Relaxed structures: P63/mmc V2AlC(0001) on P63/mmc AgCoO2(0001)

2 cells of V2AlC(0001) on 2 of AgCoO2(0001), with [11-20] along [11-20]; the film is strained by −0.9% and −0.9% in the plane and +0.5% along its normal. The learned potential PET-MAD placed the film on the substrate, for up to three pairs of terminations. DFT then relaxed up to 6 Å on each side of the interface, with the rest of the substrate held and the rest of the film rigid, and the same atoms of each slab alone.

The interface (8 Ag, 4 Al, 4 C, 8 Co, 16 O and 8 V atoms), relaxed in r2SCAN+rVV10:
48
Lattice="2.8529 0 0 0 4.9414 0 0 0 50.4" pbc="T T F"
Ag 1.434 0.669 6.693
O 2.853 1.622 8.376
O 1.427 4.153 8.418
Co 1.425 2.477 9.318
Co 2.851 0.002 9.373
O 1.425 0.843 10.296
O 2.852 3.282 10.28
Ag 1.427 0.824 12.389
Ag 0 3.294 12.389
O 1.427 0.824 14.491
O 0 3.294 14.491
Co 0 0 15.449
Co 1.427 2.471 15.449
O 0 1.647 16.408
O 1.427 4.118 16.408
Ag 0 1.647 18.51
Ag 1.427 4.118 18.51
O 0 1.647 20.612
O 1.427 4.118 20.612
Co 0 0 21.571
Co 1.427 2.471 21.571
O 1.427 0.824 22.529
O 0 3.294 22.529
Ag 1.427 0.824 24.631
Ag 0 3.294 24.631
O 1.423 0.839 26.744
O 2.85 3.339 26.728
Co 2.85 0.034 27.722
Co 1.424 2.498 27.671
O 2.85 1.71 28.63
O 1.423 4.117 28.663
Ag 0.031 3.161 30.434
V 0.035 0.007 32.572
V 1.462 2.441 32.613
C 1.462 4.117 33.644
C 0.035 1.638 33.705
V 1.462 0.81 34.818
V 0.035 3.302 34.813
Al 1.461 2.465 36.993
Al 0.035 4.935 36.993
V 1.463 0.818 39.148
V 0.037 3.289 39.148
C 0.037 1.641 40.293
C 1.463 4.112 40.293
V 1.464 2.464 41.423
V 0.038 4.935 41.423
Al 1.466 0.813 43.633
Al 0.04 3.284 43.633

The strained slab of P63/mmc V2AlC(0001) alone (4 Al, 4 C and 8 V atoms), relaxed in r2SCAN+rVV10:
16
Lattice="2.8529 0 0 0 4.9414 0 0 0 25.6" pbc="T T F"
V 0.035 0.051 7.283
V 1.462 2.52 7.283
C 0.035 1.706 8.339
C 1.462 4.177 8.338
V 1.462 0.887 9.501
V 0.035 3.358 9.501
Al 0.035 0.057 11.675
Al 1.462 2.527 11.675
V 1.464 0.881 13.83
V 0.037 3.352 13.83
C 0.038 1.704 14.975
C 1.464 4.174 14.975
V 0.038 0.056 16.106
V 1.465 2.527 16.106
Al 1.467 0.876 18.315
Al 0.041 3.347 18.315

The interface (8 Ag, 4 Al, 4 C, 8 Co, 16 O and 8 V atoms), relaxed in r2SCAN+rVV10:
48
Lattice="2.8529 0 0 0 4.9414 0 0 0 50.4" pbc="T T F"
Ag 1.434 0.669 6.845
O 2.853 1.622 8.529
O 1.427 4.153 8.57
Co 2.851 0.002 9.525
Co 1.425 2.477 9.471
O 1.425 0.843 10.449
O 2.852 3.282 10.432
Ag 1.427 0.824 12.541
Ag 0 3.294 12.541
O 1.427 0.824 14.643
O 0 3.294 14.643
Co 0 0 15.602
Co 1.427 2.471 15.602
O 0 1.647 16.561
O 1.427 4.118 16.561
Ag 0 1.647 18.662
Ag 1.427 4.118 18.662
O 0 1.647 20.764
O 1.427 4.118 20.764
Co 0 0 21.723
Co 1.427 2.471 21.723
O 1.427 0.824 22.682
O 0 3.294 22.682
Ag 1.427 0.824 24.784
Ag 0 3.294 24.784
O 1.42 0.799 26.897
O 2.847 3.301 26.881
Co 1.421 2.459 27.816
Co 2.847 4.933 27.872
O 2.848 1.669 28.789
O 1.414 4.074 28.828
Ag 0.166 3.03 30.548
Al 1.618 2.154 32.578
Al 0.196 4.622 32.573
V 1.617 0.506 34.704
V 0.191 2.979 34.73
C 0.191 1.326 35.846
C 1.617 3.804 35.849
V 1.617 2.153 36.978
V 0.19 4.626 36.976
Al 1.616 0.505 39.138
Al 0.19 2.975 39.138
V 1.617 2.149 41.299
V 0.19 4.62 41.299
C 0.188 1.326 42.446
C 1.615 3.797 42.446
V 1.612 0.506 43.529
V 0.186 2.976 43.529

The strained slab of P63/mmc V2AlC(0001) alone (4 Al, 4 C and 8 V atoms), relaxed in r2SCAN+rVV10:
16
Lattice="2.8529 0 0 0 4.9414 0 0 0 25.6" pbc="T T F"
Al 1.608 2.141 7.339
Al 0.182 4.612 7.339
V 1.608 0.493 9.503
V 0.181 2.964 9.503
C 0.181 1.318 10.634
C 1.608 3.788 10.634
V 1.608 2.144 11.763
V 0.181 4.615 11.763
Al 1.608 0.493 13.924
Al 0.181 2.964 13.924
V 1.608 2.137 16.084
V 0.182 4.608 16.084
C 0.18 1.314 17.231
C 1.606 3.785 17.231
V 1.604 0.494 18.314
V 0.178 2.965 18.314
